Relaxed point defects in NFSr2 (R-3m)

Each is one defect in a periodic cell, named by the atoms that it adds and removes. Nearby atoms may have rearranged, and its site needn't be the most stable one. Unless it was free, the lattice is the bulk crystal's, which may come from another functional.

One F vacancy (F11N12Sr24, charge +1), relaxed in r2SCAN:
47
Lattice="-7.5447 2.178 -6.1148 -1.8862 -7.6229 -6.1148 -9.4309 1.089 6.1148" pbc="T T T"
F -9.433 -3.275 -9.176
Sr -5.668 -5.438 -7.503
Sr -11.31 -2.189 -7.505
Sr -7.539 -2.2 -7.503
Sr -9.428 -5.447 -7.447
N -15.084 -4.364 -6.158
N -11.316 -4.358 -6.08
N -7.537 -4.356 -6.079
N -9.431 -1.096 -6.119
Sr -7.466 -6.577 -4.773
Sr -16.972 -3.27 -4.796
Sr -9.427 -3.184 -4.773
Sr -3.758 -6.549 -4.738
Sr -13.197 -3.278 -4.731
Sr -5.653 -3.269 -4.735
Sr -11.324 -0.012 -4.741
Sr -7.548 0.015 -4.738
F -13.242 -5.451 -3.061
F -5.624 -5.449 -3.063
F -15.103 -2.19 -3.053
F -11.327 -2.155 -3.06
F -7.527 -2.156 -3.062
F -3.768 -2.184 -3.06
F -13.194 1.065 -3.06
F -9.412 1.091 -3.074
F -5.655 1.087 -3.063
Sr -11.39 -4.321 -1.353
Sr -13.193 -1.086 -1.383
Sr -9.419 -1.099 -1.394
Sr -5.66 -1.086 -1.39
Sr -1.886 -1.092 -1.392
Sr -15.09 2.088 -1.353
Sr -11.318 2.184 -1.393
Sr -7.469 -4.315 -1.349
N -13.197 -3.27 -0.009
N -9.434 -3.269 -0.045
N -5.657 -3.27 -0.009
N -15.087 -0.001 -0.007
N -11.316 -0.005 -0.004
N -7.54 -0.004 0.035
N -3.774 -0.005 -0.002
Sr -9.504 1.04 1.337
Sr -11.312 -2.187 1.38
Sr -7.551 -2.173 1.384
Sr -13.203 1.089 1.38
F -9.441 -1.13 3.056
N -9.435 1.082 6.07

One F vacancy (F11N12Sr24, charge -1), loosely relaxed in r2SCAN:
47
Lattice="-7.5447 2.178 -6.1148 -1.8862 -7.6229 -6.1148 -9.4309 1.089 6.1148" pbc="T T T"
N -9.417 -5.441 -12.161
F -9.438 -3.259 -9.186
Sr -5.633 -5.452 -7.508
Sr -9.435 -5.447 -7.54
Sr -11.313 -2.168 -7.509
Sr -7.54 -2.168 -7.515
N -11.335 -4.359 -6.192
N -7.549 -4.361 -6.193
N -15.068 -4.359 -6.05
N -3.787 -4.365 -6.099
N -13.184 -1.087 -6.117
N -9.41 -1.079 -6.137
N -5.678 -1.112 -6.103
Sr -7.572 -6.524 -4.794
Sr -9.44 -3.303 -4.798
Sr -11.302 -0.001 -4.756
Sr -3.794 -6.539 -4.732
Sr -16.961 -3.271 -4.698
Sr -13.164 -3.273 -4.728
Sr -5.687 -3.291 -4.75
Sr -7.548 -0.013 -4.729
F -13.324 -5.452 -3.068
F -5.544 -5.449 -3.055
F -15.058 -2.164 -3.067
F -3.765 -2.181 -3.06
F -11.371 -2.069 -3.058
F -7.484 -2.087 -3.066
F -13.149 0.979 -3.066
F -9.458 1.063 -3.053
F -5.646 1.074 -3.059
Sr -13.21 -1.098 -1.369
Sr -9.435 -1.13 -1.387
Sr -5.65 -1.107 -1.396
Sr -1.85 -1.071 -1.369
Sr -11.354 2.178 -1.394
Sr -11.291 -4.371 -1.334
Sr -7.561 -4.363 -1.331
Sr -15.075 2.201 -1.327
N -7.544 -0.012 -0.075
N -11.328 -0.013 -0.009
N -3.756 0.001 -0.022
N -9.434 -3.265 0.065
Sr -9.413 1.093 1.317
Sr -11.325 -2.166 1.386
Sr -7.538 -2.152 1.374
Sr -13.202 1.07 1.38
F -9.481 -1.19 3.054

One N vacancy (F12N11Sr24, charge +3), loosely relaxed in r2SCAN:
47
Lattice="-7.5447 2.178 -6.1148 -1.8862 -7.6229 -6.1148 -9.4309 1.089 6.1148" pbc="T T T"
F -9.427 -3.361 -9.263
Sr -5.643 -5.452 -7.502
Sr -9.417 -5.436 -7.511
Sr -11.332 -2.194 -7.478
Sr -7.548 -2.156 -7.506
N -15.183 -4.353 -6.119
N -11.321 -4.342 -6.12
N -7.521 -4.339 -6.113
N -13.194 -1.092 -6.118
N -9.374 -1.003 -6.116
Sr -7.567 -6.52 -4.775
Sr -13.171 -3.254 -4.759
Sr -9.435 -3.301 -4.77
Sr -5.659 -3.274 -4.764
Sr -11.3 0.013 -4.727
Sr -3.972 -6.426 -4.599
Sr -16.764 -3.151 -4.592
Sr -7.544 -0.222 -4.599
F -5.649 -5.421 -3.071
F -15.066 -2.16 -3.069
F -7.516 -2.186 -3.083
F -3.788 -2.186 -3.051
F -9.361 1.129 -3.105
F -5.728 1.136 -3.137
F -13.122 -5.499 -2.977
F -9.483 -5.486 -3.015
F -11.338 -2.164 -3.046
F -13.211 1.069 -3.046
Sr -11.307 -4.127 -1.531
Sr -2.081 -1.211 -1.527
Sr -14.888 2.069 -1.517
Sr -7.555 -4.354 -1.394
Sr -13.189 -1.081 -1.357
Sr -9.42 -1.06 -1.35
Sr -5.688 -1.104 -1.356
Sr -11.285 2.165 -1.35
N -9.483 -3.355 0.001
N -13.15 -3.348 -0.007
N -11.33 -0.012 -0.008
N -7.537 -0.008 -0.003
N -3.668 0.001 -0.014
N -15.133 0.078 -0.002
Sr -7.515 -2.16 1.347
Sr -11.311 -2.193 1.384
Sr -13.213 1.104 1.376
Sr -9.437 1.09 1.39
F -9.421 -0.997 3.132

One N vacancy (F12N11Sr24, charge +1), relaxed in r2SCAN:
47
Lattice="-7.5447 2.178 -6.1148 -1.8862 -7.6229 -6.1148 -9.4309 1.089 6.1148" pbc="T T T"
F -9.427 -3.229 -9.167
Sr -5.658 -5.453 -7.509
Sr -9.423 -5.443 -7.509
Sr -11.319 -2.188 -7.484
Sr -7.549 -2.173 -7.507
N -15.13 -4.354 -6.125
N -11.313 -4.352 -6.116
N -7.534 -4.351 -6.123
N -9.406 -1.049 -6.11
Sr -7.563 -6.522 -4.76
Sr -13.187 -3.265 -4.754
Sr -9.425 -3.291 -4.758
Sr -5.661 -3.268 -4.761
Sr -3.869 -6.474 -4.699
Sr -16.864 -3.204 -4.699
Sr -7.542 -0.116 -4.699
Sr -11.312 0.004 -4.731
F -13.232 -5.436 -3.068
F -9.389 -5.424 -3.083
F -5.63 -5.436 -3.071
F -15.093 -2.182 -3.068
F -11.332 -2.191 -3.051
F -7.52 -2.162 -3.071
F -3.758 -2.173 -3.056
F -5.62 1.075 -3.054
F -13.225 1.082 -3.049
F -9.461 1.07 -3.039
Sr -7.541 -4.356 -1.393
Sr -11.311 -4.237 -1.424
Sr -13.192 -1.085 -1.363
Sr -9.426 -1.062 -1.365
Sr -5.665 -1.087 -1.368
Sr -1.989 -1.149 -1.423
Sr -14.985 2.122 -1.421
Sr -11.289 2.169 -1.363
N -13.181 -3.298 -0.005
N -9.448 -3.305 -0.012
N -5.655 -3.266 -0.004
N -15.103 0.034 -0.003
N -11.318 -0.003 -0.001
N -7.54 -0.002 -0.004
N -3.723 0.001 0.004
Sr -11.305 -2.179 1.386
Sr -7.533 -2.166 1.362
Sr -13.195 1.099 1.386
Sr -9.431 1.089 1.386
F -9.428 -1.129 3.045

One N vacancy (F12N11Sr24, charge +2, atomic moments summing to 0.2 μB), relaxed in r2SCAN:
47
Lattice="-7.5447 2.178 -6.1148 -1.8862 -7.6229 -6.1148 -9.4309 1.089 6.1148" pbc="T T T"
F -9.421 -3.3 -9.205
Sr -5.657 -5.455 -7.505
Sr -9.422 -5.445 -7.499
Sr -11.327 -2.188 -7.481
Sr -7.549 -2.169 -7.506
N -15.155 -4.354 -6.124
N -11.317 -4.343 -6.12
N -7.527 -4.344 -6.112
N -9.391 -1.029 -6.111
Sr -7.569 -6.521 -4.762
Sr -13.181 -3.261 -4.757
Sr -9.432 -3.298 -4.758
Sr -5.657 -3.269 -4.761
Sr -3.905 -6.452 -4.664
Sr -16.83 -3.182 -4.666
Sr -7.541 -0.156 -4.662
Sr -11.309 0.003 -4.728
F -5.62 -5.439 -3.083
F -15.105 -2.189 -3.08
F -7.517 -2.152 -3.085
F -9.402 1.106 -3.077
F -5.677 1.116 -3.092
F -13.174 -5.472 -3.029
F -9.451 -5.46 -3.045
F -11.337 -2.203 -3.036
F -3.746 -2.164 -3.044
F -13.235 1.085 -3.038
Sr -11.311 -4.197 -1.46
Sr -2.023 -1.172 -1.457
Sr -14.949 2.099 -1.458
Sr -7.544 -4.357 -1.394
Sr -13.195 -1.084 -1.361
Sr -9.421 -1.056 -1.365
Sr -5.673 -1.092 -1.365
Sr -11.283 2.167 -1.36
N -13.168 -3.319 -0.007
N -9.462 -3.325 -0.011
N -5.654 -3.266 -0.004
N -11.326 -0.01 -0.01
N -7.536 -0.01 -0.003
N -3.698 0.001 0.002
N -15.116 0.055 -0.001
Sr -11.304 -2.185 1.385
Sr -7.526 -2.165 1.358
Sr -13.196 1.101 1.383
Sr -9.431 1.091 1.377
F -9.43 -1.056 3.081

One Sr vacancy (F12N12Sr23, charge -2), relaxed in r2SCAN:
47
Lattice="-7.5447 2.178 -6.1148 -1.8862 -7.6229 -6.1148 -9.4309 1.089 6.1148" pbc="T T T"
F -9.405 -3.018 -9.277
Sr -11.288 -2.26 -7.475
Sr -5.747 -5.423 -7.446
Sr -7.567 -2.268 -7.445
N -15.133 -4.344 -6.166
N -9.423 -1.099 -6.106
N -11.499 -4.249 -5.965
N -7.359 -4.253 -5.903
Sr -7.63 -6.499 -4.829
Sr -9.442 -3.358 -4.834
Sr -11.349 -0.018 -4.773
Sr -3.775 -6.538 -4.73
Sr -17.025 -3.291 -4.743
Sr -13.264 -3.242 -4.717
Sr -5.575 -3.215 -4.678
Sr -7.551 -0.003 -4.725
F -9.643 0.972 -3.173
F -5.434 0.988 -3.164
F -9.45 -5.454 -3.11
F -3.685 -2.131 -3.067
F -13.242 -5.461 -3.032
F -5.549 -5.473 -3.025
F -15.18 -2.232 -3.015
F -11.377 -2.155 -3.035
F -7.514 -2.069 -3.02
F -13.214 1.03 -3.036
Sr -11.347 -4.353 -1.399
Sr -7.546 -4.359 -1.402
Sr -13.175 -1.073 -1.374
Sr -1.902 -1.097 -1.381
Sr -9.361 -1.021 -1.393
Sr -5.718 -1.021 -1.36
Sr -15.102 2.155 -1.402
Sr -11.226 2.209 -1.391
N -9.441 -3.309 -0.055
N -13.173 -3.26 -0.016
N -5.679 -3.279 -0.049
N -15.068 0.027 -0.017
N -11.285 0.02 -0.048
N -3.78 0.011 0.009
N -0.018 -0.011 -0.003
N -7.546 -0.21 0.151
Sr -9.348 1.139 1.248
Sr -11.264 -2.155 1.335
Sr -13.157 1.124 1.336
Sr -7.554 -2.245 1.398
F -9.464 -1.114 3.083

One Sr vacancy (F12N12Sr23, charge -1, atomic moments summing to 0.7 μB), relaxed in r2SCAN:
47
Lattice="-7.5447 2.178 -6.1148 -1.8862 -7.6229 -6.1148 -9.4309 1.089 6.1148" pbc="T T T"
F -9.395 -3.014 -9.274
Sr -5.698 -5.471 -7.482
Sr -11.29 -2.249 -7.481
Sr -7.584 -2.199 -7.482
N -15.118 -4.355 -6.164
N -9.42 -1.1 -6.111
N -7.405 -4.277 -5.909
N -11.467 -4.223 -5.942
Sr -7.582 -6.581 -4.754
Sr -9.493 -3.279 -4.754
Sr -11.346 -0.018 -4.774
Sr -3.765 -6.545 -4.721
Sr -17.024 -3.297 -4.745
Sr -13.273 -3.239 -4.717
Sr -5.573 -3.221 -4.709
Sr -7.552 0.017 -4.723
F -9.634 0.977 -3.172
F -5.429 0.992 -3.16
F -9.44 -5.452 -3.096
F -5.585 -5.461 -3.052
F -3.76 -2.17 -3.088
F -7.521 -2.102 -3.056
F -13.262 -5.455 -3.022
F -15.184 -2.232 -3.021
F -11.332 -2.159 -3.043
F -13.2 1.07 -3.045
Sr -11.334 -4.358 -1.396
Sr -7.55 -4.355 -1.399
Sr -13.182 -1.073 -1.389
Sr -1.902 -1.098 -1.384
Sr -9.351 -1.017 -1.383
Sr -5.707 -1.031 -1.366
Sr -15.097 2.163 -1.39
Sr -11.215 2.211 -1.383
N -11.277 0.024 -0.053
N -13.214 -3.267 -0.028
N -9.451 -3.294 -0.049
N -5.678 -3.278 -0.039
N -15.097 -0.013 -0.023
N -3.775 0.013 0.003
N -0.023 -0.01 -0.014
N -7.505 -0.193 0.173
Sr -11.276 -2.147 1.332
Sr -13.161 1.112 1.329
Sr -9.32 1.154 1.25
Sr -7.56 -2.253 1.395
F -9.465 -1.135 3.095

One interstitial F atom (F13N12Sr24, charge -1), relaxed in r2SCAN:
49
Lattice="-7.5447 2.178 -6.1148 -1.8862 -7.6229 -6.1148 -9.4309 1.089 6.1148" pbc="T T T"
N -9.407 -5.431 -12.176
F -9.42 -3.229 -9.184
Sr -9.44 -5.451 -7.508
Sr -5.648 -5.445 -7.475
Sr -11.312 -2.154 -7.483
Sr -7.543 -2.168 -7.475
N -11.322 -4.373 -6.148
N -7.577 -4.375 -6.128
N -15.078 -4.35 -6.145
N -3.768 -4.345 -6.083
N -13.179 -1.075 -6.101
N -9.429 -1.109 -6.051
N -5.647 -1.091 -6.086
Sr -13.199 -3.268 -4.775
Sr -5.674 -3.274 -4.754
Sr -7.583 -6.538 -4.747
Sr -3.757 -6.49 -4.703
Sr -16.947 -3.252 -4.745
Sr -9.449 -3.299 -4.743
Sr -11.339 -0.009 -4.687
Sr -7.499 -0.011 -4.705
F -9.453 -5.461 -3.066
F -5.682 -5.439 -3.072
F -15.124 -2.198 -3.06
F -11.307 -2.23 -3.102
F -7.554 -2.2 -3.07
F -13.24 1.124 -3.096
F -9.363 1.127 -3.11
F -5.621 1.083 -3.069
F -13.204 -5.006 -2.982
F -4.15 -2.392 -2.985
Sr -9.422 -1.102 -1.455
Sr -11.321 2.194 -1.454
Sr -7.536 -4.352 -1.381
Sr -11.327 -4.348 -1.361
Sr -13.234 -1.109 -1.429
Sr -5.635 -1.094 -1.367
Sr -15.093 2.163 -1.364
Sr -1.876 -1.087 -1.221
N -11.327 -0.005 -0.311
N -9.416 -3.259 -0.027
N -7.564 0.002 -0.037
N -3.784 0.013 0.061
Sr -7.54 -2.171 1.34
Sr -11.309 -2.109 1.332
Sr -13.14 1.059 1.331
Sr -9.489 1.053 1.313
F -11.312 0.002 2.566
F -9.052 -1.317 3.129

One interstitial N atom (F12N13Sr24, charge +3), loosely relaxed in r2SCAN:
49
Lattice="-7.5447 2.178 -6.1148 -1.8862 -7.6229 -6.1148 -9.4309 1.089 6.1148" pbc="T T T"
F -9.419 -3.362 -9.227
Sr -9.426 -5.481 -7.505
Sr -5.645 -5.492 -7.515
Sr -11.333 -2.213 -7.467
Sr -7.527 -2.2 -7.491
N -15.135 -4.395 -6.099
N -11.306 -4.361 -6.095
N -7.518 -4.377 -6.102
N -13.199 -1.121 -6.101
N -5.687 -1.069 -6.073
N -9.355 -1.045 -6.084
N -7.527 1.661 -5.765
Sr -9.42 -3.379 -4.754
Sr -7.572 -6.566 -4.744
Sr -5.664 -3.372 -4.72
Sr -13.183 -3.273 -4.74
Sr -11.3 -0.007 -4.728
Sr -3.912 -6.512 -4.641
Sr -16.821 -3.223 -4.634
Sr -7.533 -0.402 -4.468
F -9.446 -5.478 -3.058
F -5.59 -5.467 -3.07
F -15.114 -2.19 -3.077
F -11.347 -2.026 -3.074
F -13.185 -5.477 -3.046
F -7.5 -2.381 -3.01
F -3.732 -2.228 -3.026
F -13.252 1.045 -3.02
F -9.4 1.051 -3.044
F -5.658 1.063 -3.049
Sr -11.322 -4.009 -1.619
Sr -2.034 -1.188 -1.459
Sr -7.548 -4.41 -1.372
Sr -13.197 -1.048 -1.376
Sr -14.928 2.095 -1.447
Sr -5.661 -1.146 -1.345
Sr -9.418 -1.028 -1.332
Sr -11.272 2.149 -1.336
N -11.315 -6.075 -0.327
N -9.488 -3.374 -0.018
N -13.159 -3.342 -0.01
N -11.339 -0.055 0.004
N -7.534 -0.052 0.01
N -3.711 -0.011 0.007
Sr -11.305 -2.223 1.401
Sr -7.519 -2.201 1.378
Sr -13.193 1.085 1.417
Sr -9.435 1.055 1.4
F -9.424 -1.06 3.138

One interstitial N atom (F12N13Sr24, charge -1), loosely relaxed in r2SCAN:
49
Lattice="-7.5447 2.178 -6.1148 -1.8862 -7.6229 -6.1148 -9.4309 1.089 6.1148" pbc="T T T"
F -9.298 -3.28 -9.069
Sr -5.905 -5.543 -7.651
Sr -9.495 -5.398 -7.484
Sr -7.508 -2.181 -7.459
Sr -11.299 -2.132 -7.493
N -4.237 -4.581 -6.524
N -15.097 -4.32 -6.08
N -11.335 -4.279 -6.097
N -7.643 -4.347 -6.112
N -13.183 -1.076 -6.106
N -9.423 -1.04 -6.122
Sr -3.816 -6.414 -4.795
Sr -5.613 -3.299 -4.795
Sr -7.556 -6.497 -4.749
Sr -17.009 -3.182 -4.738
Sr -13.223 -3.229 -4.708
Sr -9.424 -3.215 -4.731
Sr -11.309 0.042 -4.734
Sr -7.543 0.041 -4.748
F -13.219 -5.523 -3.132
F -5.665 -5.41 -3.08
F -7.53 -2.176 -3.072
F -15.196 -2.081 -3.126
F -5.802 1.06 -3.093
F -9.461 1.158 -3.073
F -9.447 -5.355 -3.008
F -11.318 -2.135 -3.001
F -3.763 -1.995 -2.958
F -13.176 1.103 -3.009
Sr -5.685 -1.099 -1.369
Sr -11.326 2.222 -1.351
Sr -7.553 -4.324 -1.347
Sr -11.363 -4.235 -1.281
Sr -13.16 -1.126 -1.285
Sr -9.423 -1.041 -1.332
Sr -1.904 -0.991 -1.347
Sr -15.09 2.219 -1.333
N -11.33 -6.467 0.017
N -9.333 -3.19 0.033
N -15.075 0.018 0.016
N -7.546 0.043 0.016
N -3.847 -0.023 0.003
N -11.241 0.111 0.031
N -12.743 -2.958 0.45
Sr -7.478 -2.14 1.401
Sr -13.184 1.078 1.378
Sr -9.402 1.19 1.402
Sr -11.069 -1.993 1.571
F -9.287 -0.96 3.121

One interstitial N atom (F12N13Sr24, charge -3), relaxed in r2SCAN:
49
Lattice="-7.5447 2.178 -6.1148 -1.8862 -7.6229 -6.1148 -9.4309 1.089 6.1148" pbc="T T T"
N -9.341 -5.394 -12.088
F -9.414 -3.263 -9.163
Sr -9.481 -5.477 -7.512
Sr -5.653 -5.495 -7.496
Sr -11.248 -2.11 -7.479
Sr -7.584 -2.145 -7.49
N -7.631 -4.404 -6.18
N -15.044 -4.29 -6.188
N -11.342 -4.347 -6.202
N -3.817 -4.36 -6.084
N -5.681 -1.121 -6.085
N -13.114 -1.039 -6.065
N -9.414 -1.15 -5.964
Sr -5.747 -3.314 -4.833
Sr -13.172 -3.239 -4.838
Sr -7.624 -6.539 -4.75
Sr -3.753 -6.46 -4.679
Sr -9.471 -3.331 -4.744
Sr -16.897 -3.218 -4.746
Sr -7.474 -0.024 -4.681
Sr -11.313 0.004 -4.642
F -5.744 -5.488 -3.109
F -15.161 -2.219 -3.062
F -11.257 -2.247 -3.117
F -7.623 -2.228 -3.104
F -9.337 1.143 -3.128
F -5.647 1.104 -3.054
F -13.227 1.179 -3.113
F -9.4 -5.429 -3.048
F -13.163 -4.625 -2.906
F -4.565 -2.636 -2.912
Sr -13.281 -1.135 -1.476
Sr -9.421 -1.115 -1.502
Sr -11.331 2.205 -1.496
Sr -7.484 -4.324 -1.421
Sr -5.563 -1.06 -1.364
Sr -11.31 -4.347 -1.322
Sr -15.082 2.18 -1.324
Sr -1.851 -1.071 -1.147
N -11.354 -0.021 -0.492
N -9.347 -3.257 -0.076
N -7.554 -0.03 -0.09
N -3.812 0.048 0.151
Sr -7.499 -2.167 1.273
Sr -11.328 -2.036 1.34
Sr -13.082 1.01 1.344
Sr -9.597 0.991 1.342
N -11.365 -0.03 2.666
F -8.696 -1.473 3.205

One interstitial N atom (F12N13Sr24, charge +2, atomic moments summing to 0.6 μB), loosely relaxed in r2SCAN:
49
Lattice="-7.5447 2.178 -6.1148 -1.8862 -7.6229 -6.1148 -9.4309 1.089 6.1148" pbc="T T T"
N -9.424 -5.432 -12.198
F -9.44 -3.226 -9.164
Sr -5.693 -5.499 -7.457
Sr -7.621 -2.185 -7.459
Sr -9.429 -5.448 -7.435
Sr -11.323 -2.14 -7.425
N -15.047 -4.41 -6.074
N -11.341 -4.411 -6.059
N -7.542 -4.352 -6.069
N -13.207 -1.097 -6.055
N -9.429 -1.102 -6.065
N -5.646 -1.105 -6.08
Sr -3.766 -6.572 -4.714
Sr -7.466 -6.523 -4.682
Sr -16.976 -3.283 -4.719
Sr -13.199 -3.299 -4.683
Sr -5.655 -3.265 -4.698
Sr -9.396 -3.216 -4.679
Sr -11.319 -0.009 -4.676
Sr -7.562 0.029 -4.714
F -15.215 -2.257 -3.063
F -5.646 -5.484 -2.976
F -13.198 -5.414 -2.992
F -9.304 -5.367 -2.954
F -11.322 -2.208 -3.031
F -3.761 -2.173 -3.043
F -7.587 -2.143 -2.987
F -13.239 1.077 -3.031
F -9.436 1.088 -2.977
F -5.613 1.06 -3.04
Sr -13.532 -1.256 -1.539
Sr -9.318 -1.128 -1.369
Sr -11.307 2.299 -1.404
Sr -11.322 -4.321 -1.342
Sr -7.541 -4.338 -1.302
Sr -5.639 -1.117 -1.311
Sr -1.879 -1.081 -1.345
Sr -15.06 2.155 -1.327
N -11.709 -0.206 -0.371
N -13.179 -3.211 0.035
N -9.473 -3.213 0.049
N -3.774 0.01 0.043
N -7.555 0.013 0.06
N -10.921 0.208 0.46
Sr -7.574 -2.159 1.42
Sr -11.325 -2.298 1.494
Sr -13.314 1.127 1.46
Sr -9.099 1.258 1.632
F -9.399 -1.077 3.121

One interstitial N atom (F12N13Sr24, charge -2, atomic moments summing to 0.7 μB), loosely relaxed in r2SCAN:
49
Lattice="-7.5447 2.178 -6.1148 -1.8862 -7.6229 -6.1148 -9.4309 1.089 6.1148" pbc="T T T"
N -9.375 -5.413 -12.144
F -9.41 -3.245 -9.183
Sr -9.452 -5.463 -7.51
Sr -5.656 -5.461 -7.499
Sr -7.553 -2.163 -7.492
Sr -11.289 -2.148 -7.49
N -11.325 -4.355 -6.179
N -15.069 -4.299 -6.174
N -7.611 -4.393 -6.148
N -3.807 -4.362 -6.088
N -13.142 -1.057 -6.083
N -5.676 -1.112 -6.089
N -9.42 -1.125 -6.04
Sr -7.59 -6.544 -4.76
Sr -9.455 -3.303 -4.751
Sr -5.718 -3.298 -4.804
Sr -13.184 -3.246 -4.814
Sr -3.764 -6.492 -4.704
Sr -16.921 -3.232 -4.746
Sr -11.318 0.003 -4.692
Sr -7.511 -0.02 -4.71
F -5.724 -5.508 -3.097
F -9.429 -5.449 -3.067
F -15.137 -2.203 -3.06
F -11.272 -2.184 -3.098
F -7.628 -2.198 -3.089
F -13.183 1.133 -3.09
F -9.38 1.12 -3.101
F -5.631 1.095 -3.077
F -13.169 -4.73 -2.916
F -4.452 -2.572 -2.924
Sr -7.494 -4.33 -1.415
Sr -13.241 -1.113 -1.423
Sr -9.43 -1.109 -1.442
Sr -5.613 -1.077 -1.371
Sr -11.329 2.194 -1.437
Sr -11.313 -4.338 -1.345
Sr -15.081 2.17 -1.349
Sr -1.856 -1.076 -1.245
N -11.338 -0.013 -0.287
N -9.364 -3.271 -0.056
N -7.556 -0.014 -0.064
N -3.787 0.032 0.075
Sr -7.505 -2.175 1.301
Sr -11.32 -2.136 1.35
Sr -13.164 1.07 1.349
Sr -9.496 1.054 1.357
N -11.354 -0.019 2.587
F -8.8 -1.419 3.187

One interstitial Sr atom (F12N12Sr25, charge +2), relaxed in r2SCAN:
49
Lattice="-7.5447 2.178 -6.1148 -1.8862 -7.6229 -6.1148 -9.4309 1.089 6.1148" pbc="T T T"
N -9.405 -5.446 -12.203
F -9.292 -3.272 -9.175
Sr -9.469 -5.482 -7.536
Sr -11.282 -2.183 -7.527
Sr -5.668 -5.438 -7.435
Sr -7.53 -2.204 -7.434
N -11.367 -4.397 -6.162
N -15.084 -4.3 -6.175
N -7.667 -4.44 -6.114
N -3.779 -4.351 -6.059
N -9.394 -1.123 -6.107
N -5.639 -1.13 -6.037
Sr -7.633 -6.664 -4.762
Sr -16.977 -3.28 -4.769
Sr -9.579 -3.296 -4.761
Sr -13.152 -3.192 -4.822
Sr -11.263 0.018 -4.796
Sr -3.775 -6.537 -4.715
Sr -7.548 -0.018 -4.718
Sr -6.196 -3.576 -4.597
F -9.491 -5.505 -3.075
F -5.756 -5.549 -3.082
F -15.055 -2.178 -3.081
F -11.376 -2.189 -3.082
F -7.691 -2.238 -3.078
F -13.223 1.021 -3.081
F -9.473 1.047 -3.064
F -5.584 1.187 -3.059
F -13.192 -5.315 -3.033
F -3.707 -2.164 -2.664
Sr -13.207 -1.111 -1.679
Sr -11.325 -4.38 -1.368
Sr -7.542 -4.375 -1.415
Sr -9.434 -1.099 -1.413
Sr -5.624 -1.073 -1.411
Sr -15.107 2.154 -1.366
Sr -11.315 2.154 -1.408
Sr -1.851 -1.079 -1.345
N -9.356 -3.315 -0.063
N -5.612 -3.259 -0.054
N -7.591 -0.049 -0.047
N -3.764 0.028 0.009
N -11.375 -0.056 0.063
Sr -13.24 -1.141 1.119
Sr -7.43 -2.196 1.295
Sr -9.427 1.081 1.348
Sr -10.799 -2.392 1.47
Sr -13.127 1.605 1.472
F -9.278 -1.189 3.08

F in place of one N atom (F13N11Sr24, charge +2), relaxed in r2SCAN:
48
Lattice="-7.5447 2.178 -6.1148 -1.8862 -7.6229 -6.1148 -9.4309 1.089 6.1148" pbc="T T T"
F -9.428 -3.349 -9.237
Sr -5.665 -5.451 -7.497
Sr -9.429 -5.448 -7.486
Sr -11.327 -2.185 -7.481
Sr -7.55 -2.184 -7.498
N -15.159 -4.359 -6.125
N -11.328 -4.343 -6.116
N -7.531 -4.35 -6.097
N -13.204 -1.092 -6.115
N -9.396 -1.032 -6.106
N -5.689 -1.039 -6.114
F -7.545 2.175 -6.116
Sr -7.566 -6.535 -4.754
Sr -13.197 -3.266 -4.752
Sr -9.439 -3.29 -4.751
Sr -5.663 -3.272 -4.753
Sr -3.874 -6.476 -4.686
Sr -16.875 -3.21 -4.692
Sr -7.541 -0.12 -4.683
Sr -11.317 -0.003 -4.728
F -5.604 -5.456 -3.096
F -15.15 -2.212 -3.089
F -7.527 -2.126 -3.094
F -9.367 1.127 -3.11
F -5.722 1.131 -3.119
F -13.145 -5.495 -2.997
F -9.495 -5.488 -3.003
F -11.339 -2.237 -3.023
F -3.712 -2.149 -3.03
F -13.263 1.095 -3.023
Sr -7.543 -4.359 -1.387
Sr -11.319 -4.245 -1.433
Sr -1.988 -1.151 -1.426
Sr -13.202 -1.089 -1.366
Sr -9.425 -1.074 -1.366
Sr -5.667 -1.098 -1.367
Sr -14.99 2.114 -1.431
Sr -11.298 2.171 -1.366
N -13.173 -3.321 -0.003
N -9.466 -3.331 -0.012
N -11.333 -0.013 -0.019
N -7.537 -0.022 -0.002
N -3.704 -0.004 0.006
Sr -11.308 -2.18 1.382
Sr -7.538 -2.178 1.365
Sr -13.198 1.091 1.381
Sr -9.431 1.086 1.372
F -9.434 -1.019 3.121

F in place of one Sr atom (F13N12Sr23, charge -1), loosely relaxed in r2SCAN:
48
Lattice="-7.5447 2.178 -6.1148 -1.8862 -7.6229 -6.1148 -9.4309 1.089 6.1148" pbc="T T T"
F -9.286 -2.996 -9.272
Sr -11.271 -2.164 -7.512
Sr -5.746 -5.434 -7.409
Sr -7.552 -2.289 -7.426
F -10.781 -4.649 -7.307
N -15.075 -4.37 -6.138
N -13.201 -1.148 -6.142
N -9.417 -1.133 -6.102
N -7.544 2.148 -6.086
N -11.472 -4.262 -5.938
N -7.373 -4.252 -5.861
Sr -7.62 -6.501 -4.791
Sr -11.341 -0.024 -4.759
Sr -3.762 -6.554 -4.675
Sr -17.019 -3.301 -4.709
Sr -13.278 -3.252 -4.73
Sr -9.328 -3.281 -4.732
Sr -5.55 -3.231 -4.662
Sr -7.53 -0.002 -4.703
F -9.634 0.883 -3.172
F -13.141 -5.467 -3.073
F -9.449 -5.445 -3.093
F -11.377 -2.255 -3.077
F -5.428 0.944 -3.129
F -5.541 -5.48 -2.983
F -15.071 -2.284 -3.035
F -3.684 -2.211 -3.001
F -7.55 -2.116 -3.024
F -13.132 1.033 -2.986
Sr -11.327 -4.37 -1.363
Sr -7.543 -4.382 -1.388
Sr -13.166 -1.11 -1.358
Sr -1.881 -1.091 -1.352
Sr -9.335 -1.033 -1.371
Sr -15.094 2.142 -1.372
Sr -11.288 2.132 -1.429
Sr -5.712 -1.012 -1.328
N -13.163 -3.282 0.016
N -9.415 -3.32 -0.027
N -15.04 0.013 -0.009
N -11.254 0.025 -0.031
N -3.769 -0.001 0.029
N -7.543 -0.22 0.208
Sr -11.253 -2.179 1.342
Sr -7.537 -2.277 1.425
Sr -9.349 1.003 1.352
Sr -13.151 1.099 1.362
F -9.452 -1.034 3.075
